Relaxed structures from a DFT study of an adlayer of CH3C on Cu(111)

They can include metastable forms and reference structures, such as a clean host or a free molecule. Learned potentials proposed many of the starting structures, and made any amorphous part.

A slab (C2Cu64H3), relaxed in rev-vdW-DF2 with the first 32 atoms held:
69
Lattice="10.2041 0 0 -5.102 8.837 0 0 0 22.5" pbc="T T F"
Cu 1.276 0.736 6
Cu 3.826 0.736 6
Cu 6.378 0.736 6
Cu 8.929 0.736 6
Cu 0 2.946 6
Cu 2.551 2.946 6
Cu 5.102 2.946 6
Cu 7.653 2.946 6
Cu -1.276 5.155 6
Cu 1.275 5.155 6
Cu 3.826 5.155 6
Cu 6.378 5.155 6
Cu -2.551 7.364 6
Cu 0 7.364 6
Cu 2.551 7.364 6
Cu 5.102 7.364 6
Cu 0 0 8.083
Cu 2.551 0 8.083
Cu 5.102 0 8.083
Cu 7.653 0 8.083
Cu -1.276 2.209 8.083
Cu 1.275 2.209 8.083
Cu 3.826 2.209 8.083
Cu 6.378 2.209 8.083
Cu -2.551 4.418 8.083
Cu 0 4.418 8.083
Cu 2.551 4.418 8.083
Cu 5.102 4.418 8.083
Cu -3.827 6.628 8.083
Cu -1.276 6.628 8.083
Cu 1.276 6.628 8.083
Cu 3.826 6.628 8.083
Cu 5.071 1.493 10.145
Cu -1.302 3.694 10.149
Cu 3.8 3.698 10.139
Cu 6.345 3.699 10.145
Cu -3.862 8.121 10.145
Cu 1.252 8.118 10.149
Cu -0.026 1.483 10.151
Cu 2.505 1.488 10.169
Cu 7.644 1.478 10.168
Cu 1.248 3.697 10.154
Cu -2.585 5.911 10.15
Cu -0.029 5.908 10.155
Cu 2.524 5.907 10.154
Cu 5.066 5.924 10.169
Cu -1.309 8.12 10.15
Cu 3.805 8.118 10.151
Cu 3.797 0.763 12.21
Cu 6.33 0.762 12.21
Cu -0.035 2.989 12.207
Cu 2.524 2.98 12.209
Cu 5.064 2.968 12.218
Cu 7.607 2.974 12.21
Cu -1.315 5.176 12.216
Cu 1.234 5.179 12.216
Cu 3.783 5.16 12.209
Cu 6.34 5.167 12.21
Cu -2.581 7.381 12.206
Cu -0.038 7.388 12.216
Cu 2.496 7.373 12.207
Cu 1.268 0.789 12.295
Cu 8.868 0.772 12.307
Cu 5.051 7.344 12.294
C 10.19 0.008 13.495
C 10.178 0.013 14.985
H 0.021 1.04 15.385
H -4.263 8.297 15.388
H 4.163 8.375 15.383

A slab (C2Cu64H3), relaxed in rev-vdW-DF2 with the first 32 atoms held:
69
Lattice="10.2041 0 0 -5.102 8.837 0 0 0 22.5" pbc="T T F"
Cu 1.276 0.736 6
Cu 3.826 0.736 6
Cu 6.378 0.736 6
Cu 8.929 0.736 6
Cu 0 2.946 6
Cu 2.551 2.946 6
Cu 5.102 2.946 6
Cu 7.653 2.946 6
Cu -1.276 5.155 6
Cu 1.275 5.155 6
Cu 3.826 5.155 6
Cu 6.378 5.155 6
Cu -2.551 7.364 6
Cu 0 7.364 6
Cu 2.551 7.364 6
Cu 5.102 7.364 6
Cu 0 0 8.083
Cu 2.551 0 8.083
Cu 5.102 0 8.083
Cu 7.653 0 8.083
Cu -1.276 2.209 8.083
Cu 1.275 2.209 8.083
Cu 3.826 2.209 8.083
Cu 6.378 2.209 8.083
Cu -2.551 4.418 8.083
Cu 0 4.418 8.083
Cu 2.551 4.418 8.083
Cu 5.102 4.418 8.083
Cu -3.827 6.628 8.083
Cu -1.276 6.628 8.083
Cu 1.276 6.628 8.083
Cu 3.826 6.628 8.083
Cu -1.304 3.699 10.121
Cu 3.797 3.703 10.147
Cu 2.515 5.905 10.146
Cu 5.081 5.903 10.149
Cu -3.859 8.116 10.147
Cu 1.25 8.116 10.149
Cu 3.796 8.125 10.146
Cu -0.031 1.504 10.16
Cu 2.521 1.49 10.152
Cu 5.073 1.488 10.154
Cu 7.62 1.498 10.165
Cu 1.233 3.693 10.16
Cu 6.364 3.689 10.162
Cu -2.564 5.899 10.162
Cu -0.038 5.907 10.165
Cu -1.303 8.118 10.154
Cu 6.324 0.748 12.208
Cu 8.886 0.733 12.211
Cu 1.242 0.756 12.21
Cu 3.784 0.761 12.227
Cu 2.517 2.965 12.21
Cu 5.052 2.965 12.21
Cu 1.257 5.193 12.211
Cu 3.787 5.177 12.212
Cu 6.326 5.184 12.218
Cu -2.593 7.397 12.21
Cu -0.037 7.404 12.208
Cu 2.514 7.385 12.21
Cu 5.063 7.388 12.212
Cu 7.579 2.931 12.306
Cu -0.027 2.962 12.293
Cu -1.302 5.227 12.306
C -1.341 3.72 13.497
C -1.319 3.708 14.986
H -1.244 2.68 15.38
H -2.24 4.154 15.397
H -0.466 4.284 15.382

A slab (C4Cu64H6), relaxed in rev-vdW-DF2 with the first 32 atoms held:
74
Lattice="10.2041 0 0 -5.102 8.837 0 0 0 22.5" pbc="T T F"
Cu 1.276 0.736 6
Cu 3.826 0.736 6
Cu 6.378 0.736 6
Cu 8.929 0.736 6
Cu 0 2.946 6
Cu 2.551 2.946 6
Cu 5.102 2.946 6
Cu 7.653 2.946 6
Cu -1.276 5.155 6
Cu 1.275 5.155 6
Cu 3.826 5.155 6
Cu 6.378 5.155 6
Cu -2.551 7.364 6
Cu 0 7.364 6
Cu 2.551 7.364 6
Cu 5.102 7.364 6
Cu 0 0 8.083
Cu 2.551 0 8.083
Cu 5.102 0 8.083
Cu 7.653 0 8.083
Cu -1.276 2.209 8.083
Cu 1.275 2.209 8.083
Cu 3.826 2.209 8.083
Cu 6.378 2.209 8.083
Cu -2.551 4.418 8.083
Cu 0 4.418 8.083
Cu 2.551 4.418 8.083
Cu 5.102 4.418 8.083
Cu -3.827 6.628 8.083
Cu -1.276 6.628 8.083
Cu 1.276 6.628 8.083
Cu 3.826 6.628 8.083
Cu 7.614 1.487 10.149
Cu -1.314 3.695 10.142
Cu 1.256 3.69 10.15
Cu 6.344 3.693 10.149
Cu -0.031 5.916 10.146
Cu 2.521 5.906 10.149
Cu -3.844 8.12 10.149
Cu 3.808 8.12 10.15
Cu -0.009 1.483 10.161
Cu 2.544 1.476 10.175
Cu 5.057 1.48 10.15
Cu 3.811 3.689 10.161
Cu -2.577 5.922 10.161
Cu 5.08 5.908 10.155
Cu -1.304 8.135 10.17
Cu 1.248 8.131 10.158
Cu 8.885 0.755 12.206
Cu -0.05 2.974 12.21
Cu 2.498 2.994 12.212
Cu 7.63 2.98 12.214
Cu -1.308 5.163 12.21
Cu 1.237 5.175 12.223
Cu 3.78 5.184 12.218
Cu 6.337 5.17 12.196
Cu -0.026 7.352 12.204
Cu 2.523 7.376 12.213
Cu 5.049 7.368 12.22
Cu 6.365 0.739 12.269
Cu 1.194 0.77 12.288
Cu 5.069 3.015 12.279
Cu -2.599 7.328 12.271
Cu 3.78 0.748 12.443
C 5.162 1.561 13.53
C -2.696 8.772 13.535
C 5.272 1.622 15.01
C -2.799 8.701 15.016
H 6.187 2.155 15.318
H -3.703 8.15 15.323
H 5.311 0.612 15.455
H 2.248 0.871 15.467
H 4.413 2.154 15.457
H -1.929 8.182 15.457

A slab (C4Cu64H6), relaxed in rev-vdW-DF2 with the first 32 atoms held:
74
Lattice="10.2041 0 0 -5.102 8.837 0 0 0 22.5" pbc="T T F"
Cu 1.276 0.736 6
Cu 3.826 0.736 6
Cu 6.378 0.736 6
Cu 8.929 0.736 6
Cu 0 2.946 6
Cu 2.551 2.946 6
Cu 5.102 2.946 6
Cu 7.653 2.946 6
Cu -1.276 5.155 6
Cu 1.275 5.155 6
Cu 3.826 5.155 6
Cu 6.378 5.155 6
Cu -2.551 7.364 6
Cu 0 7.364 6
Cu 2.551 7.364 6
Cu 5.102 7.364 6
Cu 0 0 8.083
Cu 2.551 0 8.083
Cu 5.102 0 8.083
Cu 7.653 0 8.083
Cu -1.276 2.209 8.083
Cu 1.275 2.209 8.083
Cu 3.826 2.209 8.083
Cu 6.378 2.209 8.083
Cu -2.551 4.418 8.083
Cu 0 4.418 8.083
Cu 2.551 4.418 8.083
Cu 5.102 4.418 8.083
Cu -3.827 6.628 8.083
Cu -1.276 6.628 8.083
Cu 1.276 6.628 8.083
Cu 3.826 6.628 8.083
Cu 7.63 1.489 10.146
Cu -1.294 3.696 10.145
Cu 1.247 3.695 10.146
Cu 6.361 3.695 10.139
Cu 5.079 5.908 10.145
Cu -3.846 8.116 10.145
Cu -1.304 8.114 10.145
Cu 3.81 8.114 10.139
Cu -0.01 1.492 10.187
Cu 2.526 1.486 10.152
Cu 5.063 1.486 10.17
Cu 3.799 3.696 10.153
Cu -2.562 5.91 10.184
Cu -0.025 5.904 10.152
Cu 2.512 5.905 10.17
Cu 1.248 8.115 10.152
Cu 8.878 0.743 12.204
Cu 6.348 0.764 12.211
Cu 2.525 2.981 12.212
Cu 5.077 2.98 12.211
Cu 7.601 2.954 12.212
Cu 3.797 5.182 12.211
Cu 6.326 5.16 12.203
Cu -0.027 7.4 12.212
Cu 2.526 7.399 12.211
Cu 5.05 7.372 12.212
Cu 1.222 0.761 12.301
Cu 3.82 0.787 12.298
Cu -0.056 2.925 12.291
Cu -1.331 5.18 12.297
Cu 1.269 5.207 12.298
Cu -2.608 7.341 12.286
C -0.012 4.422 13.492
C -2.558 8.833 13.492
C -0.037 4.436 14.984
C -2.576 8.835 14.984
H 2.815 0.98 15.393
H 0.713 3.74 15.399
H -1.023 4.128 15.37
H 0.185 5.44 15.383
H -1.874 8.085 15.388
H -3.58 8.589 15.371

A slab (C4Cu64H6), relaxed in rev-vdW-DF2 with the first 32 atoms held:
74
Lattice="10.2041 0 0 -5.102 8.837 0 0 0 22.5" pbc="T T F"
Cu 1.276 0.736 6
Cu 3.826 0.736 6
Cu 6.378 0.736 6
Cu 8.929 0.736 6
Cu 0 2.946 6
Cu 2.551 2.946 6
Cu 5.102 2.946 6
Cu 7.653 2.946 6
Cu -1.276 5.155 6
Cu 1.275 5.155 6
Cu 3.826 5.155 6
Cu 6.378 5.155 6
Cu -2.551 7.364 6
Cu 0 7.364 6
Cu 2.551 7.364 6
Cu 5.102 7.364 6
Cu 0 0 8.083
Cu 2.551 0 8.083
Cu 5.102 0 8.083
Cu 7.653 0 8.083
Cu -1.276 2.209 8.083
Cu 1.275 2.209 8.083
Cu 3.826 2.209 8.083
Cu 6.378 2.209 8.083
Cu -2.551 4.418 8.083
Cu 0 4.418 8.083
Cu 2.551 4.418 8.083
Cu 5.102 4.418 8.083
Cu -3.827 6.628 8.083
Cu -1.276 6.628 8.083
Cu 1.276 6.628 8.083
Cu 3.826 6.628 8.083
Cu 5.086 1.488 10.144
Cu 1.252 3.696 10.149
Cu 6.356 3.688 10.144
Cu -0.021 5.903 10.145
Cu 2.527 5.905 10.149
Cu -3.856 8.117 10.144
Cu -0.025 1.481 10.155
Cu 2.518 1.488 10.166
Cu 7.642 1.479 10.172
Cu -1.312 3.689 10.165
Cu 3.826 3.683 10.157
Cu -2.577 5.908 10.152
Cu 5.073 5.913 10.166
Cu -1.303 8.115 10.152
Cu 1.251 8.129 10.165
Cu 3.807 8.118 10.155
Cu 3.787 0.75 12.204
Cu -0.023 2.99 12.207
Cu 2.52 2.986 12.205
Cu -1.302 5.188 12.212
Cu 1.236 5.178 12.221
Cu 3.776 5.162 12.206
Cu 6.346 5.182 12.203
Cu -2.587 7.385 12.213
Cu -0.042 7.37 12.212
Cu 2.501 7.361 12.206
Cu 6.326 0.718 12.289
Cu 1.281 0.798 12.301
Cu 8.89 0.759 12.321
Cu 5.043 2.98 12.312
Cu 7.643 2.999 12.289
Cu 5.05 7.329 12.301
C 6.364 2.216 13.494
C -5.067 8.817 13.498
C 10.195 0.006 14.989
C 6.374 2.211 14.986
H 0.023 1.039 15.377
H 5.473 1.723 15.393
H 7.252 1.666 15.375
H 6.415 3.236 15.392
H -4.249 8.305 15.418
H 4.179 8.36 15.375

A slab (C4Cu64H6), relaxed in rev-vdW-DF2 with the first 32 atoms held:
74
Lattice="10.2041 0 0 -5.102 8.837 0 0 0 22.5" pbc="T T F"
Cu 1.276 0.736 6
Cu 3.826 0.736 6
Cu 6.378 0.736 6
Cu 8.929 0.736 6
Cu 0 2.946 6
Cu 2.551 2.946 6
Cu 5.102 2.946 6
Cu 7.653 2.946 6
Cu -1.276 5.155 6
Cu 1.275 5.155 6
Cu 3.826 5.155 6
Cu 6.378 5.155 6
Cu -2.551 7.364 6
Cu 0 7.364 6
Cu 2.551 7.364 6
Cu 5.102 7.364 6
Cu 0 0 8.083
Cu 2.551 0 8.083
Cu 5.102 0 8.083
Cu 7.653 0 8.083
Cu -1.276 2.209 8.083
Cu 1.275 2.209 8.083
Cu 3.826 2.209 8.083
Cu 6.378 2.209 8.083
Cu -2.551 4.418 8.083
Cu 0 4.418 8.083
Cu 2.551 4.418 8.083
Cu 5.102 4.418 8.083
Cu -3.827 6.628 8.083
Cu -1.276 6.628 8.083
Cu 1.276 6.628 8.083
Cu 3.826 6.628 8.083
Cu -0.02 1.485 10.146
Cu 5.077 1.491 10.147
Cu 3.803 3.696 10.144
Cu 6.35 3.695 10.147
Cu -0.024 5.905 10.122
Cu -3.847 8.112 10.149
Cu 3.805 8.113 10.146
Cu 2.509 1.483 10.164
Cu 7.65 1.474 10.165
Cu -1.303 3.702 10.16
Cu 1.252 3.709 10.162
Cu -2.565 5.9 10.163
Cu 2.515 5.898 10.163
Cu 5.072 5.924 10.164
Cu -1.289 8.108 10.164
Cu 1.245 8.115 10.16
Cu 3.8 0.775 12.208
Cu 6.334 0.779 12.206
Cu -0.037 2.961 12.202
Cu 2.531 2.975 12.207
Cu 5.062 2.969 12.232
Cu 7.594 2.963 12.207
Cu 3.791 5.157 12.208
Cu 6.33 5.16 12.207
Cu -2.591 7.387 12.226
Cu 2.519 7.389 12.201
Cu 1.276 0.785 12.293
Cu 8.873 0.772 12.303
Cu -1.348 5.144 12.305
Cu 1.248 5.168 12.3
Cu 5.053 7.341 12.296
Cu -0.022 7.431 12.307
C 10.196 0.007 13.492
C -0.069 5.929 13.502
C 10.173 0.024 14.984
C -0.044 5.91 14.993
H 9.141 -0.001 15.372
H 0.455 0.93 15.384
H -0.256 4.903 15.388
H 0.939 6.224 15.384
H -0.8 6.598 15.409
H -4.602 7.987 15.399

A slab (C6Cu64H9), relaxed in rev-vdW-DF2 with the first 32 atoms held:
79
Lattice="10.2041 0 0 -5.102 8.837 0 0 0 22.5" pbc="T T F"
Cu 1.276 0.736 6
Cu 3.826 0.736 6
Cu 6.378 0.736 6
Cu 8.929 0.736 6
Cu 0 2.946 6
Cu 2.551 2.946 6
Cu 5.102 2.946 6
Cu 7.653 2.946 6
Cu -1.276 5.155 6
Cu 1.275 5.155 6
Cu 3.826 5.155 6
Cu 6.378 5.155 6
Cu -2.551 7.364 6
Cu 0 7.364 6
Cu 2.551 7.364 6
Cu 5.102 7.364 6
Cu 0 0 8.083
Cu 2.551 0 8.083
Cu 5.102 0 8.083
Cu 7.653 0 8.083
Cu -1.276 2.209 8.083
Cu 1.275 2.209 8.083
Cu 3.826 2.209 8.083
Cu 6.378 2.209 8.083
Cu -2.551 4.418 8.083
Cu 0 4.418 8.083
Cu 2.551 4.418 8.083
Cu 5.102 4.418 8.083
Cu -3.827 6.628 8.083
Cu -1.276 6.628 8.083
Cu 1.276 6.628 8.083
Cu 3.826 6.628 8.083
Cu -1.305 3.689 10.14
Cu 1.266 3.686 10.138
Cu 3.817 3.685 10.148
Cu 6.349 3.685 10.146
Cu -0.023 5.913 10.147
Cu 3.808 8.119 10.14
Cu -0.018 1.477 10.172
Cu 2.551 1.476 10.165
Cu 5.086 1.462 10.195
Cu 7.616 1.476 10.161
Cu -2.573 5.919 10.159
Cu 2.523 5.915 10.161
Cu 5.083 5.909 10.151
Cu -3.843 8.12 10.151
Cu -1.296 8.134 10.17
Cu 1.257 8.133 10.176
Cu -0.028 2.986 12.201
Cu 2.501 2.996 12.21
Cu 7.644 2.995 12.203
Cu -1.304 5.161 12.208
Cu 1.239 5.16 12.214
Cu 3.792 5.171 12.21
Cu 6.343 5.166 12.197
Cu -0.036 7.34 12.206
Cu 5.069 7.359 12.207
Cu 1.213 0.777 12.281
Cu 8.939 0.784 12.258
Cu 5.075 3.015 12.262
Cu -2.59 7.328 12.275
Cu 2.517 7.331 12.278
Cu 6.369 0.75 12.445
Cu 3.781 0.758 12.429
C -2.673 8.784 13.526
C 2.65 8.794 13.525
C 5.074 1.612 13.581
C -2.81 8.715 15.007
C 2.785 8.73 15.006
C 5.07 1.776 15.054
H -3.705 8.138 15.293
H 3.701 8.185 15.292
H 4.176 2.328 15.395
H 5.955 2.342 15.393
H 2.195 0.882 15.456
H 7.95 0.901 15.454
H -1.94 8.219 15.473
H 1.933 8.205 15.473
H 5.081 0.801 15.576

A slab (C6Cu64H9), relaxed in rev-vdW-DF2 with the first 32 atoms held:
79
Lattice="10.2041 0 0 -5.102 8.837 0 0 0 22.5" pbc="T T F"
Cu 1.276 0.736 6
Cu 3.826 0.736 6
Cu 6.378 0.736 6
Cu 8.929 0.736 6
Cu 0 2.946 6
Cu 2.551 2.946 6
Cu 5.102 2.946 6
Cu 7.653 2.946 6
Cu -1.276 5.155 6
Cu 1.275 5.155 6
Cu 3.826 5.155 6
Cu 6.378 5.155 6
Cu -2.551 7.364 6
Cu 0 7.364 6
Cu 2.551 7.364 6
Cu 5.102 7.364 6
Cu 0 0 8.083
Cu 2.551 0 8.083
Cu 5.102 0 8.083
Cu 7.653 0 8.083
Cu -1.276 2.209 8.083
Cu 1.275 2.209 8.083
Cu 3.826 2.209 8.083
Cu 6.378 2.209 8.083
Cu -2.551 4.418 8.083
Cu 0 4.418 8.083
Cu 2.551 4.418 8.083
Cu 5.102 4.418 8.083
Cu -3.827 6.628 8.083
Cu -1.276 6.628 8.083
Cu 1.276 6.628 8.083
Cu 3.826 6.628 8.083
Cu 7.628 1.491 10.143
Cu -1.296 3.697 10.144
Cu 1.255 3.693 10.148
Cu 6.355 3.699 10.143
Cu -0.023 5.902 10.144
Cu 5.083 5.9 10.142
Cu -3.844 8.112 10.142
Cu -1.302 8.112 10.143
Cu 1.247 8.113 10.143
Cu 3.814 8.108 10.137
Cu -0.01 1.49 10.185
Cu 2.529 1.486 10.153
Cu 5.063 1.495 10.175
Cu 3.804 3.695 10.153
Cu -2.576 5.906 10.196
Cu 2.531 5.891 10.185
Cu 6.355 0.749 12.201
Cu 8.876 0.741 12.207
Cu 7.618 2.95 12.218
Cu 2.509 2.97 12.226
Cu -0.021 7.392 12.218
Cu 2.521 7.407 12.206
Cu 5.054 7.392 12.205
Cu 1.215 0.762 12.29
Cu 3.823 0.772 12.283
Cu -0.052 2.926 12.294
Cu 5.069 2.93 12.283
Cu -1.318 5.181 12.286
Cu 1.267 5.208 12.294
Cu 3.775 5.195 12.291
Cu 6.366 5.192 12.281
Cu -2.59 7.356 12.281
C 2.531 0.017 13.482
C -0.009 4.424 13.489
C 5.079 4.427 13.482
C -0.034 4.439 14.984
C 5.106 4.412 14.976
C -2.544 8.836 14.976
H 2.628 1.02 15.39
H 0.042 3.419 15.397
H 4.227 3.887 15.389
H 6.006 3.898 15.356
H -0.973 4.879 15.364
H 0.8 5.033 15.396
H 5.108 5.436 15.388
H -1.678 8.266 15.355
H -3.455 8.371 15.388

A slab (C6Cu64H9), relaxed in rev-vdW-DF2 with the first 32 atoms held:
79
Lattice="10.2041 0 0 -5.102 8.837 0 0 0 22.5" pbc="T T F"
Cu 1.276 0.736 6
Cu 3.826 0.736 6
Cu 6.378 0.736 6
Cu 8.929 0.736 6
Cu 0 2.946 6
Cu 2.551 2.946 6
Cu 5.102 2.946 6
Cu 7.653 2.946 6
Cu -1.276 5.155 6
Cu 1.275 5.155 6
Cu 3.826 5.155 6
Cu 6.378 5.155 6
Cu -2.551 7.364 6
Cu 0 7.364 6
Cu 2.551 7.364 6
Cu 5.102 7.364 6
Cu 0 0 8.083
Cu 2.551 0 8.083
Cu 5.102 0 8.083
Cu 7.653 0 8.083
Cu -1.276 2.209 8.083
Cu 1.275 2.209 8.083
Cu 3.826 2.209 8.083
Cu 6.378 2.209 8.083
Cu -2.551 4.418 8.083
Cu 0 4.418 8.083
Cu 2.551 4.418 8.083
Cu 5.102 4.418 8.083
Cu -3.827 6.628 8.083
Cu -1.276 6.628 8.083
Cu 1.276 6.628 8.083
Cu 3.826 6.628 8.083
Cu -1.296 3.69 10.141
Cu 6.351 3.69 10.147
Cu -0.022 5.905 10.15
Cu 5.086 5.906 10.143
Cu -3.84 8.115 10.141
Cu 3.816 8.115 10.14
Cu -0.01 1.496 10.176
Cu 2.545 1.476 10.176
Cu 5.063 1.476 10.151
Cu 7.621 1.482 10.151
Cu 1.257 3.691 10.15
Cu 3.811 3.686 10.16
Cu -2.553 5.907 10.18
Cu 2.512 5.901 10.161
Cu -1.299 8.127 10.168
Cu 1.254 8.126 10.158
Cu 8.882 0.735 12.197
Cu 2.51 2.984 12.226
Cu 7.621 2.966 12.205
Cu 3.799 5.188 12.205
Cu 6.332 5.171 12.197
Cu -0.02 7.366 12.205
Cu 2.536 7.388 12.202
Cu 5.052 7.364 12.219
Cu 6.365 0.736 12.274
Cu 1.196 0.754 12.275
Cu -0.046 2.924 12.29
Cu 5.07 3.013 12.282
Cu -1.327 5.17 12.302
Cu 1.278 5.208 12.305
Cu -2.602 7.33 12.272
Cu 3.784 0.744 12.449
C 5.16 1.565 13.534
C 0.002 4.418 13.493
C -2.694 8.777 13.534
C 5.286 1.613 15.016
C -0.032 4.426 14.988
C -2.808 8.721 15.016
H 6.201 2.149 15.318
H -3.721 8.182 15.322
H -0.263 3.425 15.391
H 0.939 4.741 15.408
H -0.799 5.121 15.37
H 5.336 0.6 15.452
H 2.247 0.894 15.46
H 4.429 2.135 15.478
H -1.947 8.197 15.471

A slab (C6Cu64H9), relaxed in rev-vdW-DF2 with the first 32 atoms held:
79
Lattice="10.2041 0 0 -5.102 8.837 0 0 0 22.5" pbc="T T F"
Cu 1.276 0.736 6
Cu 3.826 0.736 6
Cu 6.378 0.736 6
Cu 8.929 0.736 6
Cu 0 2.946 6
Cu 2.551 2.946 6
Cu 5.102 2.946 6
Cu 7.653 2.946 6
Cu -1.276 5.155 6
Cu 1.275 5.155 6
Cu 3.826 5.155 6
Cu 6.378 5.155 6
Cu -2.551 7.364 6
Cu 0 7.364 6
Cu 2.551 7.364 6
Cu 5.102 7.364 6
Cu 0 0 8.083
Cu 2.551 0 8.083
Cu 5.102 0 8.083
Cu 7.653 0 8.083
Cu -1.276 2.209 8.083
Cu 1.275 2.209 8.083
Cu 3.826 2.209 8.083
Cu 6.378 2.209 8.083
Cu -2.551 4.418 8.083
Cu 0 4.418 8.083
Cu 2.551 4.418 8.083
Cu 5.102 4.418 8.083
Cu -3.827 6.628 8.083
Cu -1.276 6.628 8.083
Cu 1.276 6.628 8.083
Cu 3.826 6.628 8.083
Cu 2.51 1.475 10.146
Cu 5.069 1.483 10.147
Cu 6.347 3.691 10.142
Cu -0.021 5.904 10.118
Cu 3.81 8.113 10.148
Cu 0 1.476 10.171
Cu 7.654 1.477 10.155
Cu -1.294 3.698 10.161
Cu 1.264 3.701 10.173
Cu 3.795 3.689 10.152
Cu -2.561 5.903 10.16
Cu 2.522 5.898 10.159
Cu 5.081 5.922 10.154
Cu -3.841 8.125 10.175
Cu -1.285 8.118 10.171
Cu 1.25 8.114 10.161
Cu 6.341 0.77 12.195
Cu -0.053 2.966 12.214
Cu 5.079 2.978 12.221
Cu 7.594 2.957 12.199
Cu 3.795 5.166 12.194
Cu 6.336 5.153 12.203
Cu -2.581 7.354 12.23
Cu 2.518 7.379 12.214
Cu 3.824 0.745 12.268
Cu 8.853 0.768 12.286
Cu 2.525 3.009 12.276
Cu -1.346 5.13 12.313
Cu 1.249 5.174 12.307
Cu 5.062 7.324 12.274
Cu -0.022 7.417 12.3
Cu 1.24 0.747 12.444
C 2.616 1.56 13.53
C -0.08 5.924 13.506
C 4.969 8.771 13.532
C 2.735 1.611 15.012
C -0.042 5.918 15
C 4.85 8.715 15.015
H 3.654 2.139 15.317
H 3.927 8.192 15.317
H 0.712 5.207 15.379
H -1.018 5.623 15.423
H 0.211 6.915 15.402
H 2.771 0.598 15.452
H -0.285 0.889 15.458
H 1.881 2.142 15.469
H -4.504 8.176 15.47

A slab (C8Cu64H12), relaxed in rev-vdW-DF2 with the first 32 atoms held:
84
Lattice="10.2041 0 0 -5.102 8.837 0 0 0 22.5" pbc="T T F"
Cu 1.276 0.736 6
Cu 3.826 0.736 6
Cu 6.378 0.736 6
Cu 8.929 0.736 6
Cu 0 2.946 6
Cu 2.551 2.946 6
Cu 5.102 2.946 6
Cu 7.653 2.946 6
Cu -1.276 5.155 6
Cu 1.275 5.155 6
Cu 3.826 5.155 6
Cu 6.378 5.155 6
Cu -2.551 7.364 6
Cu 0 7.364 6
Cu 2.551 7.364 6
Cu 5.102 7.364 6
Cu 0 0 8.083
Cu 2.551 0 8.083
Cu 5.102 0 8.083
Cu 7.653 0 8.083
Cu -1.276 2.209 8.083
Cu 1.275 2.209 8.083
Cu 3.826 2.209 8.083
Cu 6.378 2.209 8.083
Cu -2.551 4.418 8.083
Cu 0 4.418 8.083
Cu 2.551 4.418 8.083
Cu 5.102 4.418 8.083
Cu -3.827 6.628 8.083
Cu -1.276 6.628 8.083
Cu 1.276 6.628 8.083
Cu 3.826 6.628 8.083
Cu 2.534 1.483 10.142
Cu 7.636 1.483 10.142
Cu -1.293 3.692 10.143
Cu 1.26 3.692 10.144
Cu 3.809 3.692 10.142
Cu 6.362 3.692 10.144
Cu -0.017 5.902 10.142
Cu 5.085 5.902 10.142
Cu -3.844 8.111 10.142
Cu -1.292 8.111 10.144
Cu 1.258 8.111 10.143
Cu 3.811 8.111 10.144
Cu -0.019 1.485 10.193
Cu 5.083 1.485 10.193
Cu -2.57 5.903 10.193
Cu 2.532 5.903 10.193
Cu 2.521 2.964 12.225
Cu 7.623 2.964 12.225
Cu -0.03 7.382 12.225
Cu 5.072 7.382 12.225
Cu 1.229 0.766 12.273
Cu 3.82 0.768 12.284
Cu 6.331 0.766 12.273
Cu 8.922 0.768 12.284
Cu -0.034 2.937 12.284
Cu 5.068 2.937 12.284
Cu -1.322 5.185 12.273
Cu 1.269 5.187 12.284
Cu 3.78 5.185 12.273
Cu 6.371 5.186 12.284
Cu -2.585 7.355 12.283
Cu 2.517 7.356 12.284
C 2.524 0.016 13.479
C 7.626 0.017 13.48
C -0.027 4.435 13.479
C 5.075 4.435 13.479
C 2.529 0.01 14.975
C 7.632 0.012 14.975
C -0.021 4.43 14.975
C 5.08 4.43 14.975
H 3.021 0.91 15.381
H 8.125 0.913 15.38
H 5.614 3.55 15.374
H 0.514 3.55 15.373
H -1.048 4.403 15.379
H 4.052 4.404 15.377
H 0.472 5.331 15.38
H 5.573 5.33 15.38
H -2.038 7.967 15.373
H 3.065 7.969 15.373
H -3.601 8.819 15.377
H 1.502 8.822 15.378
